Relaxed structures: Au(111) on Mo2N(001) (anti-anatase structure)

The metal film is strained to fit the substrate, and the learned potential PET-MAD placed it. DFT then relaxed the substrate's upper half and the film's two nearest planes, with the rest of the film rigid.

The substrate's slab alone (60 Mo and 30 N atoms), relaxed in r2SCAN+rVV10:
90
Lattice="4.2477 4.2477 0 -8.4955 12.7432 0 0 0 30.858" pbc="T T F"
N -0.001 2.123 5.5
N -0.001 6.371 5.5
N -4.248 10.618 5.5
N -0.001 10.618 5.5
N -4.248 14.866 5.5
Mo 0.012 4.249 5.77
Mo -4.236 8.496 5.77
Mo 0.012 8.496 5.77
Mo -8.483 12.744 5.77
Mo -4.236 12.744 5.77
Mo 2.123 2.125 5.861
Mo -2.124 6.373 5.861
Mo 2.124 6.373 5.861
Mo -6.372 10.621 5.861
Mo -2.124 10.621 5.861
Mo -2.12 4.246 7.546
Mo 2.127 4.246 7.546
Mo -2.121 8.494 7.546
Mo -6.368 12.741 7.546
Mo -2.12 12.741 7.546
Mo -0.007 2.123 7.66
Mo -0.006 6.371 7.66
Mo -4.254 10.619 7.66
Mo -0.006 10.619 7.66
Mo -4.254 14.867 7.66
N -0.001 4.247 7.765
N 4.247 4.247 7.765
N -4.248 8.495 7.765
N -0.001 8.495 7.765
N -4.248 12.742 7.765
Mo 2.124 2.124 9.612
Mo -2.124 6.372 9.612
Mo 2.124 6.372 9.612
Mo -6.372 10.619 9.612
Mo -2.124 10.619 9.612
N -2.124 4.248 9.722
N 2.124 4.248 9.722
N -2.124 8.495 9.722
N -6.372 12.743 9.722
N -2.124 12.743 9.722
Mo 0 0 9.832
Mo 0 4.248 9.832
Mo -4.248 8.495 9.832
Mo 0 8.495 9.832
Mo -4.248 12.743 9.832
Mo -0.001 2.124 11.483
Mo -4.249 6.372 11.482
Mo -0.001 6.372 11.482
Mo -4.249 10.619 11.482
Mo -4.248 14.867 11.482
N 2.123 2.124 11.722
N -2.125 6.371 11.722
N 2.123 6.371 11.722
N -6.372 10.619 11.722
N -2.125 10.619 11.722
Mo -2.128 4.247 11.785
Mo 2.121 4.247 11.784
Mo -2.128 8.495 11.784
Mo -6.373 12.743 11.784
Mo -2.127 12.743 11.783
N 0 2.124 13.587
N -4.247 6.371 13.587
N 0.001 6.371 13.587
N -4.248 10.619 13.587
N -4.248 14.867 13.587
Mo 0 4.247 13.724
Mo 4.246 4.248 13.724
Mo -4.248 8.495 13.724
Mo 0.001 8.495 13.724
Mo -4.251 12.743 13.724
Mo 2.124 2.125 13.861
Mo -2.126 6.37 13.861
Mo 2.123 6.371 13.861
Mo -6.372 10.621 13.86
Mo -2.125 10.619 13.858
Mo -2.123 4.249 15.52
Mo 2.123 4.246 15.52
Mo -2.124 8.498 15.52
Mo -6.374 12.738 15.52
Mo -2.126 12.738 15.52
Mo -0.001 2.125 15.601
Mo -0.013 6.37 15.601
Mo -4.243 10.621 15.601
Mo -0.015 10.618 15.601
Mo -4.242 14.87 15.601
N -0.002 0.002 15.885
N 0.002 4.247 15.885
N -4.247 8.495 15.882
N 0.004 8.493 15.883
N -4.251 12.746 15.883

The strained film alone (48 Au atoms), relaxed in r2SCAN+rVV10:
48
Lattice="4.2477 4.2477 0 -8.4955 12.7432 0 0 0 30.858" pbc="T T F"
Au 0.431 3.9 18.309
Au -2.401 4.608 18.309
Au 2.555 6.024 18.309
Au -0.277 6.732 18.309
Au -3.109 7.44 18.309
Au -0.985 9.564 18.309
Au -3.817 10.272 18.309
Au -6.648 10.98 18.309
Au -1.693 12.396 18.309
Au -4.525 13.104 18.309
Au -7.356 13.811 18.309
Au -5.233 15.935 18.309
Au 1.645 2.691 20.633
Au -1.187 3.399 20.633
Au 3.768 4.815 20.633
Au 0.937 5.523 20.633
Au -1.895 6.231 20.633
Au 0.229 8.355 20.633
Au -2.603 9.063 20.633
Au -5.435 9.771 20.633
Au -0.479 11.186 20.633
Au -3.311 11.894 20.633
Au -6.143 12.602 20.633
Au -4.019 14.726 20.633
Au 0.029 2.19 22.927
Au 2.153 4.314 22.927
Au -0.679 5.022 22.927
Au -3.511 5.73 22.927
Au 1.445 7.145 22.927
Au -1.387 7.853 22.927
Au -4.219 8.561 22.927
Au -2.095 10.685 22.927
Au -4.927 11.393 22.927
Au -7.759 12.101 22.927
Au -2.803 13.517 22.927
Au -5.635 14.225 22.927
Au 0.501 3.842 25.295
Au -2.331 4.55 25.295
Au 2.625 5.966 25.295
Au -0.207 6.673 25.295
Au -3.039 7.381 25.295
Au -0.915 9.505 25.295
Au -3.747 10.213 25.295
Au -6.579 10.921 25.295
Au -1.623 12.337 25.295
Au -4.455 13.045 25.295
Au -7.287 13.753 25.295
Au -5.163 15.877 25.295
